Relaxed structures: P63/mmc Ti2AlC(0001) on Fd-3m ZrMo2(111)

13 cells of Ti2AlC(0001) on 4 of ZrMo2(111), with [2-750] along [10-1]; the film is strained by −2.5% and −2.5% in the plane and +1.4% along its normal. The learned potential PET-MAD placed the film on the substrate, for up to three pairs of terminations. DFT then relaxed up to 6 Å on each side of the interface, with the rest of the substrate held and the rest of the film rigid, and the same atoms of each slab alone.

The interface (26 Al, 26 C, 48 Mo, 52 Ti and 24 Zr atoms), relaxed in r2SCAN+rVV10:
176
Lattice="10.7296 0 0 -5.3648 9.2921 0 0 0 38.4" pbc="T T F"
Zr 2.689 1.557 6.691
Zr 8.054 1.557 6.691
Zr 0.007 6.203 6.691
Zr 5.372 6.203 6.691
Mo 0.005 -0.001 7.164
Mo 5.369 -0.001 7.164
Mo -2.678 4.645 7.164
Mo 2.687 4.645 7.164
Zr 0.008 3.098 7.63
Zr 5.372 3.098 7.63
Zr -2.675 7.744 7.63
Zr 2.69 7.744 7.63
Mo 1.349 0.776 9.229
Mo 4.027 0.776 9.233
Mo 6.714 0.776 9.229
Mo 9.392 0.776 9.233
Mo 2.687 3.094 9.231
Mo 8.052 3.094 9.231
Mo -1.334 5.422 9.229
Mo 1.345 5.422 9.233
Mo 4.031 5.422 9.229
Mo 6.71 5.422 9.233
Mo 0.004 7.74 9.231
Mo 5.369 7.74 9.231
Zr 0.002 3.099 10.863
Zr 5.366 3.099 10.863
Zr -2.681 7.745 10.863
Zr 2.684 7.745 10.863
Mo 2.683 1.549 11.389
Mo 8.047 1.549 11.389
Mo 0 6.195 11.389
Mo 5.365 6.195 11.389
Zr 0 0 11.942
Zr 5.365 0 11.942
Zr -2.682 4.646 11.942
Zr 2.682 4.646 11.942
Mo 2.675 0.01 13.576
Mo 8.041 0.007 13.597
Mo -1.343 2.329 13.581
Mo 1.353 2.328 13.568
Mo 4.021 2.314 13.574
Mo 6.717 2.31 13.581
Mo 5.369 4.649 13.577
Mo 0.009 4.667 13.584
Mo -1.34 6.969 13.572
Mo 1.34 6.969 13.599
Mo 4.027 6.974 13.595
Mo 6.688 6.969 13.586
Zr -0.005 0.026 15.223
Zr -2.682 4.646 15.178
Zr 2.702 4.642 15.222
Zr -0.013 9.284 15.22
Mo 0.024 3.122 15.712
Mo 5.37 3.069 15.712
Mo 2.692 7.745 15.738
Mo -2.71 7.757 15.709
Zr 2.685 1.552 16.34
Zr 8.034 1.56 16.41
Zr 0.007 6.182 16.401
Zr 5.38 6.204 16.403
Mo 5.338 1.252 17.894
Mo 0.064 1.843 17.917
Mo 4.246 3.689 17.918
Mo 6.825 3.733 17.915
Mo 1.598 3.989 17.889
Mo -1.308 4.05 17.92
Mo 2.872 6.122 17.903
Mo -2.835 6.183 17.904
Mo -1.593 8.431 17.922
Mo 1.231 8.377 17.914
Mo -4.257 8.684 17.889
Mo 3.999 8.695 17.91
Ti 2.695 1.549 20.07
Ti 7.63 0.129 20.23
Ti 8.485 2.97 20.239
Ti 6.407 5.114 20.229
Ti -1.429 5.849 20.235
Ti 1.458 6.538 20.235
Ti 4.355 7.273 20.22
Ti -0.178 0.782 20.299
Ti 5.588 2.332 20.303
Ti 0.572 3.66 20.309
Ti 3.469 4.419 20.304
Ti -3.434 7.944 20.303
Ti -0.566 8.74 20.307
C 1.489 0.35 21.429
C 4.337 1.103 21.432
C 7.24 1.797 21.444
C 2.265 3.193 21.431
C -2.666 4.645 21.435
C 0.21 5.36 21.444
C 6.005 6.78 21.435
C -0.622 2.475 21.489
C 5.162 3.959 21.49
C 3.093 6.088 21.469
C -1.812 7.503 21.491
C 1.066 8.228 21.473
C 3.93 8.914 21.465
Ti 5.999 0.609 22.623
Ti 8.876 1.292 22.618
Ti 1.059 2.003 22.605
Ti 3.913 2.738 22.606
Ti 6.834 3.466 22.624
Ti -1.029 4.171 22.626
Ti 1.859 4.879 22.621
Ti 4.754 5.62 22.615
Ti -3.077 6.301 22.622
Ti -0.171 7.025 22.621
Ti 2.7 7.743 22.616
Ti 5.595 8.449 22.615
Ti -2.246 9.194 22.606
Al 7.645 0.117 24.907
Al -0.196 0.831 24.907
Al 2.693 1.546 24.907
Al 5.582 2.261 24.907
Al 8.471 2.976 24.907
Al 0.63 3.691 24.907
Al 3.519 4.405 24.907
Al 6.407 5.12 24.907
Al -1.434 5.835 24.907
Al 1.455 6.55 24.907
Al 4.344 7.264 24.907
Al -3.497 7.979 24.907
Al -0.608 8.694 24.907
Ti 5.995 0.59 27.176
Ti 8.884 1.304 27.176
Ti 1.043 2.019 27.176
Ti 3.932 2.734 27.176
Ti 6.821 3.449 27.176
Ti -1.02 4.164 27.176
Ti 1.869 4.878 27.176
Ti 4.757 5.593 27.176
Ti -3.084 6.308 27.176
Ti -0.195 7.023 27.176
Ti 2.694 7.737 27.176
Ti 5.583 8.452 27.176
Ti -2.258 9.167 27.176
C 1.456 0.35 28.343
C 4.344 1.065 28.343
C 7.233 1.78 28.343
C -0.608 2.495 28.343
C 2.281 3.209 28.343
C 5.17 3.924 28.343
C -2.671 4.639 28.343
C 0.218 5.354 28.343
C 3.106 6.069 28.343
C 5.995 6.783 28.343
C -1.846 7.498 28.343
C 1.043 8.213 28.343
C 3.932 8.928 28.343
Ti 7.646 0.112 29.524
Ti -0.195 0.827 29.524
Ti 2.694 1.542 29.524
Ti 5.582 2.256 29.524
Ti 8.471 2.971 29.524
Ti 0.63 3.686 29.524
Ti 3.519 4.401 29.524
Ti 6.408 5.116 29.524
Ti -1.433 5.83 29.524
Ti 1.456 6.545 29.524
Ti 4.344 7.26 29.524
Ti -3.496 7.975 29.524
Ti -0.608 8.689 29.524
Al 6 0.587 31.78
Al 8.889 1.302 31.78
Al 1.048 2.017 31.78
Al 3.937 2.731 31.78
Al 6.825 3.446 31.78
Al -1.015 4.161 31.78
Al 1.873 4.876 31.78
Al 4.762 5.59 31.78
Al -3.079 6.305 31.78
Al -0.19 7.02 31.78
Al 2.699 7.735 31.78
Al 5.587 8.45 31.78
Al -2.253 9.164 31.78

The strained slab of P63/mmc Ti2AlC(0001) alone (26 Al, 26 C and 52 Ti atoms), relaxed in r2SCAN+rVV10:
104
Lattice="10.7296 0 0 -5.3648 9.2921 0 0 0 25.6" pbc="T T F"
Ti 7.656 0.138 7.047
Ti -0.185 0.853 7.047
Ti 2.703 1.567 7.047
Ti 5.592 2.282 7.047
Ti 8.481 2.997 7.047
Ti 0.64 3.712 7.047
Ti 3.529 4.427 7.047
Ti 6.418 5.141 7.047
Ti -1.423 5.856 7.047
Ti 1.466 6.571 7.047
Ti 4.354 7.286 7.047
Ti -3.487 8 7.047
Ti -0.598 8.715 7.047
C 1.467 0.375 8.203
C 4.356 1.089 8.203
C 7.245 1.804 8.203
C -0.596 2.519 8.203
C 2.292 3.234 8.203
C 5.181 3.949 8.203
C -2.66 4.663 8.203
C 0.229 5.378 8.203
C 3.118 6.093 8.203
C 6.006 6.808 8.203
C -1.834 7.522 8.203
C 1.054 8.237 8.203
C 3.943 8.952 8.203
Ti 6.006 0.611 9.386
Ti 8.894 1.326 9.386
Ti 1.054 2.041 9.386
Ti 3.942 2.755 9.386
Ti 6.831 3.47 9.386
Ti -1.01 4.185 9.386
Ti 1.879 4.9 9.386
Ti 4.768 5.614 9.386
Ti -3.073 6.329 9.386
Ti -0.185 7.044 9.386
Ti 2.704 7.759 9.386
Ti 5.593 8.474 9.386
Ti -2.248 9.188 9.386
Al 7.655 0.13 11.675
Al -0.186 0.844 11.675
Al 2.703 1.559 11.675
Al 5.592 2.274 11.675
Al 8.48 2.989 11.675
Al 0.639 3.703 11.675
Al 3.528 4.418 11.675
Al 6.417 5.133 11.675
Al -1.424 5.848 11.675
Al 1.465 6.562 11.675
Al 4.354 7.277 11.675
Al -3.487 7.992 11.675
Al -0.599 8.707 11.675
Ti 6.005 0.603 13.943
Ti 8.894 1.317 13.943
Ti 1.053 2.032 13.943
Ti 3.941 2.747 13.943
Ti 6.83 3.462 13.943
Ti -1.011 4.176 13.943
Ti 1.878 4.891 13.943
Ti 4.767 5.606 13.943
Ti -3.074 6.321 13.943
Ti -0.185 7.036 13.943
Ti 2.703 7.75 13.943
Ti 5.592 8.465 13.943
Ti -2.249 9.18 13.943
C 1.465 0.363 15.111
C 4.354 1.078 15.111
C 7.243 1.793 15.111
C -0.598 2.508 15.111
C 2.291 3.222 15.111
C 5.179 3.937 15.111
C -2.661 4.652 15.111
C 0.227 5.367 15.111
C 3.116 6.081 15.111
C 6.005 6.796 15.111
C -1.836 7.511 15.111
C 1.053 8.226 15.111
C 3.941 8.941 15.111
Ti 7.655 0.125 16.291
Ti -0.186 0.84 16.291
Ti 2.703 1.555 16.291
Ti 5.592 2.269 16.291
Ti 8.481 2.984 16.291
Ti 0.64 3.699 16.291
Ti 3.529 4.414 16.291
Ti 6.417 5.128 16.291
Ti -1.424 5.843 16.291
Ti 1.465 6.558 16.291
Ti 4.354 7.273 16.291
Ti -3.487 7.988 16.291
Ti -0.598 8.702 16.291
Al 6.01 0.6 18.547
Al 8.898 1.315 18.547
Al 1.058 2.03 18.547
Al 3.946 2.744 18.547
Al 6.835 3.459 18.547
Al -1.006 4.174 18.547
Al 1.883 4.889 18.547
Al 4.772 5.603 18.547
Al -3.069 6.318 18.547
Al -0.18 7.033 18.547
Al 2.708 7.748 18.547
Al 5.597 8.463 18.547
Al -2.244 9.177 18.547

The interface (26 Al, 26 C, 48 Mo, 52 Ti and 24 Zr atoms), relaxed in r2SCAN+rVV10:
176
Lattice="10.7296 0 0 -5.3648 9.2921 0 0 0 38.4" pbc="T T F"
Mo 1.292 0.746 6.811
Mo 4.067 0.745 6.806
Mo 6.657 0.746 6.811
Mo 9.432 0.745 6.806
Mo 2.677 3.151 6.819
Mo 8.042 3.151 6.819
Mo -1.391 5.392 6.811
Mo 1.385 5.391 6.806
Mo 3.974 5.392 6.811
Mo 6.75 5.391 6.806
Mo -0.005 7.797 6.819
Mo 5.359 7.797 6.819
Zr -0.001 3.099 8.263
Zr 5.364 3.099 8.263
Zr -2.683 7.745 8.263
Zr 2.681 7.745 8.263
Mo 2.682 1.55 8.848
Mo 8.047 1.55 8.848
Mo 0 6.196 8.848
Mo 5.364 6.196 8.848
Zr 5.362 0.002 9.404
Zr 10.727 0.002 9.404
Zr 2.68 4.648 9.404
Zr 8.045 4.648 9.404
Mo -1.34 2.323 10.998
Mo 1.339 2.323 10.998
Mo 4.025 2.323 10.998
Mo 6.704 2.323 10.998
Mo -0.002 4.641 10.995
Mo 5.363 4.641 10.995
Mo -4.023 6.969 10.998
Mo -1.343 6.969 10.998
Mo 1.342 6.969 10.998
Mo 4.022 6.969 10.998
Mo -2.684 9.287 10.995
Mo 2.681 9.287 10.995
Zr 0 0 12.64
Zr 5.365 0 12.64
Zr -2.682 4.646 12.64
Zr 2.682 4.646 12.64
Mo 0.004 3.107 13.17
Mo 5.373 3.089 13.165
Mo -2.694 7.739 13.167
Mo 2.681 7.741 13.177
Zr 2.682 1.547 13.736
Zr 8.048 1.545 13.739
Zr 0 6.197 13.741
Zr 5.359 6.195 13.739
Mo 0 1.529 15.336
Mo 4.013 3.874 15.33
Mo -1.326 8.525 15.339
Mo 5.365 1.549 15.365
Mo -1.365 3.881 15.358
Mo 1.338 3.872 15.37
Mo 6.727 3.888 15.363
Mo -2.684 6.172 15.358
Mo 2.671 6.177 15.363
Mo -4.025 8.519 15.369
Mo 1.328 8.534 15.363
Mo 4.037 8.514 15.364
Zr 2.688 1.546 16.983
Zr 8.04 1.548 17.034
Zr -0.01 6.187 17.044
Zr 5.362 6.197 17.038
Mo 5.492 0.122 17.682
Mo 8.034 4.647 17.741
Mo 2.505 4.69 17.656
Mo 5.395 9.117 17.673
Zr -0.113 3.003 17.776
Zr 5.339 3.225 17.776
Zr -2.568 7.703 17.777
Zr 2.673 7.742 17.791
Ti 7.568 0.114 20.113
Ti -0.288 0.848 20.113
Ti 2.625 1.547 20.099
Ti 8.383 3.01 20.091
Ti 3.48 4.423 20.116
Ti 6.387 5.125 20.093
Ti -1.512 5.793 20.098
Ti 1.4 6.548 20.116
Ti 4.284 7.277 20.117
Ti -0.67 8.666 20.114
Ti 5.527 2.185 20.168
Ti 0.614 3.743 20.164
Ti -3.635 8.005 20.158
C 1.381 0.377 21.31
C 4.262 1.053 21.311
C 7.176 1.776 21.309
C -0.673 2.522 21.298
C 2.238 3.213 21.307
C 5.125 3.919 21.294
C 7.993 4.643 21.343
C 0.158 5.372 21.311
C 3.047 6.082 21.323
C 5.919 6.787 21.309
C -1.93 7.491 21.293
C 0.981 8.212 21.323
C 3.859 8.934 21.321
Ti 5.929 0.582 22.49
Ti 8.825 1.319 22.468
Ti 0.973 2.033 22.47
Ti 3.875 2.737 22.469
Ti 6.757 3.449 22.483
Ti -1.083 4.17 22.485
Ti 1.812 4.887 22.488
Ti 4.699 5.585 22.467
Ti -3.152 6.312 22.484
Ti -0.273 7.028 22.469
Ti 2.629 7.742 22.488
Ti 5.509 8.463 22.489
Ti -2.33 9.162 22.469
Al 7.577 0.114 24.766
Al -0.264 0.829 24.766
Al 2.625 1.543 24.766
Al 5.514 2.258 24.766
Al 8.402 2.973 24.766
Al 0.561 3.688 24.766
Al 3.45 4.402 24.766
Al 6.339 5.117 24.766
Al -1.502 5.832 24.766
Al 1.387 6.547 24.766
Al 4.276 7.262 24.766
Al -3.565 7.976 24.766
Al -0.676 8.691 24.766
Ti 5.927 0.587 27.035
Ti 8.816 1.302 27.035
Ti 0.975 2.016 27.035
Ti 3.864 2.731 27.035
Ti 6.752 3.446 27.035
Ti -1.088 4.161 27.035
Ti 1.8 4.876 27.035
Ti 4.689 5.59 27.035
Ti -3.152 6.305 27.035
Ti -0.263 7.02 27.035
Ti 2.626 7.735 27.035
Ti 5.514 8.449 27.035
Ti -2.326 9.164 27.035
C 1.387 0.348 28.203
C 4.276 1.062 28.203
C 7.165 1.777 28.203
C -0.676 2.492 28.203
C 2.213 3.207 28.203
C 5.102 3.921 28.203
C 7.99 4.636 28.203
C 0.149 5.351 28.203
C 3.038 6.066 28.203
C 5.927 6.781 28.203
C -1.914 7.495 28.203
C 0.975 8.21 28.203
C 3.863 8.925 28.203
Ti 7.577 0.109 29.383
Ti -0.263 0.824 29.383
Ti 2.625 1.539 29.383
Ti 5.514 2.254 29.383
Ti 8.403 2.969 29.383
Ti 0.562 3.683 29.383
Ti 3.451 4.398 29.383
Ti 6.339 5.113 29.383
Ti -1.501 5.828 29.383
Ti 1.387 6.542 29.383
Ti 4.276 7.257 29.383
Ti -3.565 7.972 29.383
Ti -0.676 8.687 29.383
Al 5.932 0.584 31.639
Al 8.821 1.299 31.639
Al 0.98 2.014 31.639
Al 3.868 2.728 31.639
Al 6.757 3.443 31.639
Al -1.084 4.158 31.639
Al 1.805 4.873 31.639
Al 4.694 5.588 31.639
Al -3.147 6.302 31.639
Al -0.258 7.017 31.639
Al 2.631 7.732 31.639
Al 5.519 8.447 31.639
Al -2.322 9.162 31.639

The interface (26 Al, 26 C, 48 Mo, 52 Ti and 24 Zr atoms), relaxed in r2SCAN+rVV10:
176
Lattice="10.7296 0 0 -5.3648 9.2921 0 0 0 38.4" pbc="T T F"
Zr 2.689 1.557 6.75
Zr 8.054 1.557 6.75
Zr 0.007 6.203 6.75
Zr 5.372 6.203 6.75
Mo 0.005 -0.001 7.223
Mo 5.369 -0.001 7.223
Mo -2.678 4.645 7.223
Mo 2.687 4.645 7.223
Zr 0.008 3.098 7.689
Zr 5.372 3.098 7.689
Zr -2.675 7.744 7.689
Zr 2.69 7.744 7.689
Mo 1.349 0.776 9.288
Mo 4.027 0.776 9.292
Mo 6.714 0.776 9.288
Mo 9.392 0.776 9.292
Mo 2.687 3.094 9.29
Mo 8.052 3.094 9.29
Mo -1.334 5.422 9.288
Mo 1.345 5.422 9.292
Mo 4.031 5.422 9.288
Mo 6.71 5.422 9.292
Mo 0.004 7.74 9.29
Mo 5.369 7.74 9.29
Zr 0.002 3.099 10.922
Zr 5.366 3.099 10.922
Zr -2.681 7.745 10.922
Zr 2.684 7.745 10.922
Mo 2.683 1.549 11.448
Mo 8.047 1.549 11.448
Mo 0 6.195 11.448
Mo 5.365 6.195 11.448
Zr 0 0 12.001
Zr 5.365 0 12.001
Zr -2.682 4.646 12.001
Zr 2.682 4.646 12.001
Mo 2.683 0.006 13.639
Mo 1.35 2.325 13.64
Mo 4.014 2.33 13.649
Mo 6.708 2.321 13.633
Mo 9.384 2.321 13.645
Mo -0.007 4.659 13.645
Mo 5.355 4.652 13.643
Mo -1.344 6.966 13.65
Mo 1.331 6.971 13.641
Mo 4.028 6.976 13.641
Mo 6.702 6.961 13.641
Mo 8.051 0.007 13.653
Zr 5.362 0.004 15.263
Zr 8.021 4.632 15.292
Zr 2.675 4.677 15.291
Zr -5.34 9.284 15.29
Mo -0.002 3.098 15.783
Mo 5.32 3.097 15.809
Mo -2.66 7.712 15.811
Mo 2.701 7.781 15.812
Zr 8.061 1.537 16.43
Zr 2.687 1.566 16.435
Zr -0.028 6.193 16.437
Zr 5.366 6.199 16.4
Mo 0.183 1.539 17.991
Mo 5.225 1.508 17.977
Mo -1.438 3.739 17.986
Mo 6.5 3.744 18
Mo 1.261 4.016 17.981
Mo 3.811 4.022 17.998
Mo -2.686 5.943 17.989
Mo 2.674 6.442 17.996
Mo -3.794 8.401 17.997
Mo -1.198 8.418 17.989
Mo 4.261 8.64 17.984
Mo 1.354 8.678 17.984
Al 5.372 6.193 19.513
Al 3.454 0.648 20.013
Al 6.855 1.317 20.035
Al 0.409 7.34 20.04
Al 9.483 1.98 20.153
Al 1.581 2.595 20.168
Al 4.792 3.202 20.236
Al 7.691 4.251 20.234
Al -0.346 4.736 20.156
Al 2.526 5.16 20.232
Al -2.464 7.192 20.236
Al 3.062 8.213 20.231
Al -4.838 9.181 20.23
Ti 5.364 0.005 22.38
Ti 8.264 0.709 22.44
Ti 3.309 2.166 22.441
Ti 4.148 5.003 22.447
Ti 7.009 5.743 22.442
Ti -0.839 6.436 22.442
Ti 4.939 7.852 22.444
Ti 0.408 1.456 22.492
Ti 6.24 2.861 22.474
Ti -1.629 3.572 22.493
Ti 1.223 4.283 22.493
Ti 2.038 7.115 22.471
Ti -2.912 8.626 22.469
C 9.902 0.23 23.625
C 2.066 0.977 23.637
C 4.967 1.666 23.597
C 7.858 2.378 23.64
C 2.903 3.822 23.627
C 5.792 4.532 23.619
C -2.072 5.256 23.626
C 0.811 5.955 23.64
C 3.71 6.666 23.618
C -4.131 7.402 23.618
C -1.238 8.121 23.596
C 1.639 8.813 23.596
C 0.002 3.103 23.678
Ti 3.728 0.486 24.777
Ti 6.602 1.18 24.779
Ti 9.491 1.894 24.811
Ti 1.667 2.63 24.809
Ti 4.553 3.335 24.785
Ti 7.433 4.057 24.798
Ti -0.423 4.779 24.811
Ti 2.478 5.481 24.798
Ti 5.367 6.198 24.786
Ti -2.477 6.926 24.782
Ti 0.403 7.637 24.779
Ti 3.293 8.336 24.783
Ti -4.543 9.059 24.799
Al 5.366 0.005 27.084
Al 8.255 0.72 27.084
Al 0.414 1.435 27.084
Al 3.302 2.15 27.084
Al 6.191 2.865 27.084
Al -1.65 3.579 27.084
Al 1.239 4.294 27.084
Al 4.128 5.009 27.084
Al 7.016 5.724 27.084
Al -0.824 6.439 27.084
Al 2.064 7.153 27.084
Al 4.953 7.868 27.084
Al -2.888 8.583 27.084
Ti 3.716 0.483 29.357
Ti 6.605 1.198 29.357
Ti 9.493 1.913 29.357
Ti 1.653 2.627 29.357
Ti 4.541 3.342 29.357
Ti 7.43 4.057 29.357
Ti -0.411 4.772 29.357
Ti 2.478 5.487 29.357
Ti 5.367 6.201 29.357
Ti -2.474 6.916 29.357
Ti 0.415 7.631 29.357
Ti 3.303 8.346 29.357
Ti -4.538 9.06 29.357
C 9.907 0.244 30.524
C 2.066 0.959 30.524
C 4.955 1.673 30.524
C 7.843 2.388 30.524
C 0.003 3.103 30.524
C 2.891 3.818 30.524
C 5.78 4.532 30.524
C -2.061 5.247 30.524
C 0.828 5.962 30.524
C 3.717 6.677 30.524
C -4.124 7.391 30.524
C -1.235 8.106 30.524
C 1.653 8.821 30.524
Ti 5.366 0.004 31.705
Ti 8.254 0.719 31.705
Ti 0.414 1.434 31.705
Ti 3.302 2.148 31.705
Ti 6.191 2.863 31.705
Ti -1.65 3.578 31.705
Ti 1.239 4.293 31.705
Ti 4.128 5.008 31.705
Ti 7.016 5.722 31.705
Ti -0.825 6.437 31.705
Ti 2.064 7.152 31.705
Ti 4.953 7.867 31.705
Ti -2.888 8.582 31.705

The strained slab of P63/mmc Ti2AlC(0001) alone (26 Al, 26 C and 52 Ti atoms), relaxed in r2SCAN+rVV10:
104
Lattice="10.7296 0 0 -5.3648 9.2921 0 0 0 25.6" pbc="T T F"
Al 3.717 0.487 7.036
Al 6.606 1.201 7.036
Al 9.495 1.917 7.036
Al 1.654 2.631 7.036
Al 4.543 3.345 7.036
Al 7.431 4.061 7.036
Al -0.409 4.776 7.036
Al 2.479 5.49 7.036
Al 5.368 6.204 7.036
Al -2.472 6.92 7.036
Al 0.416 7.635 7.036
Al 3.304 8.35 7.036
Al -4.537 9.064 7.036
Ti 5.368 0.012 9.296
Ti 8.257 0.727 9.296
Ti 0.416 1.441 9.296
Ti 3.305 2.156 9.296
Ti 6.194 2.871 9.296
Ti -1.647 3.586 9.296
Ti 1.241 4.3 9.296
Ti 4.13 5.015 9.296
Ti 7.019 5.73 9.296
Ti -0.822 6.445 9.296
Ti 2.067 7.16 9.296
Ti 4.956 7.874 9.295
Ti -2.885 8.589 9.296
C 9.909 0.25 10.473
C 2.068 0.964 10.473
C 4.957 1.679 10.473
C 7.845 2.394 10.473
C 0.005 3.109 10.473
C 2.893 3.823 10.473
C 5.782 4.538 10.473
C -2.059 5.253 10.473
C 0.83 5.968 10.473
C 3.719 6.683 10.473
C -4.122 7.397 10.473
C -1.234 8.112 10.473
C 1.655 8.827 10.473
Ti 3.718 0.487 11.631
Ti 6.607 1.202 11.631
Ti 9.496 1.916 11.631
Ti 1.655 2.631 11.631
Ti 4.544 3.346 11.631
Ti 7.432 4.061 11.631
Ti -0.408 4.776 11.631
Ti 2.48 5.49 11.631
Ti 5.369 6.205 11.631
Ti -2.472 6.92 11.631
Ti 0.417 7.635 11.631
Ti 3.306 8.35 11.631
Ti -4.535 9.064 11.631
Al 5.367 0.014 13.927
Al 8.256 0.728 13.927
Al 0.415 1.443 13.927
Al 3.304 2.158 13.927
Al 6.193 2.873 13.927
Al -1.648 3.587 13.927
Al 1.24 4.302 13.927
Al 4.129 5.017 13.927
Al 7.018 5.732 13.927
Al -0.823 6.447 13.927
Al 2.066 7.161 13.927
Al 4.955 7.876 13.927
Al -2.886 8.591 13.927
Ti 3.717 0.491 16.199
Ti 6.606 1.206 16.199
Ti 9.495 1.921 16.199
Ti 1.654 2.635 16.199
Ti 4.543 3.35 16.199
Ti 7.431 4.065 16.199
Ti -0.409 4.78 16.199
Ti 2.479 5.495 16.199
Ti 5.368 6.209 16.199
Ti -2.473 6.924 16.199
Ti 0.416 7.639 16.199
Ti 3.305 8.354 16.199
Ti -4.536 9.069 16.199
C 9.908 0.252 17.366
C 2.067 0.967 17.366
C 4.956 1.681 17.366
C 7.845 2.396 17.366
C 0.004 3.111 17.366
C 2.893 3.826 17.366
C 5.781 4.54 17.366
C -2.059 5.255 17.366
C 0.829 5.97 17.366
C 3.718 6.685 17.366
C -4.123 7.4 17.366
C -1.234 8.114 17.366
C 1.655 8.829 17.366
Ti 5.367 0.012 18.548
Ti 8.256 0.727 18.548
Ti 0.415 1.442 18.548
Ti 3.304 2.157 18.548
Ti 6.192 2.871 18.548
Ti -1.649 3.586 18.548
Ti 1.24 4.301 18.548
Ti 4.129 5.016 18.548
Ti 7.018 5.73 18.548
Ti -0.823 6.445 18.548
Ti 2.066 7.16 18.548
Ti 4.954 7.875 18.548
Ti -2.886 8.59 18.548
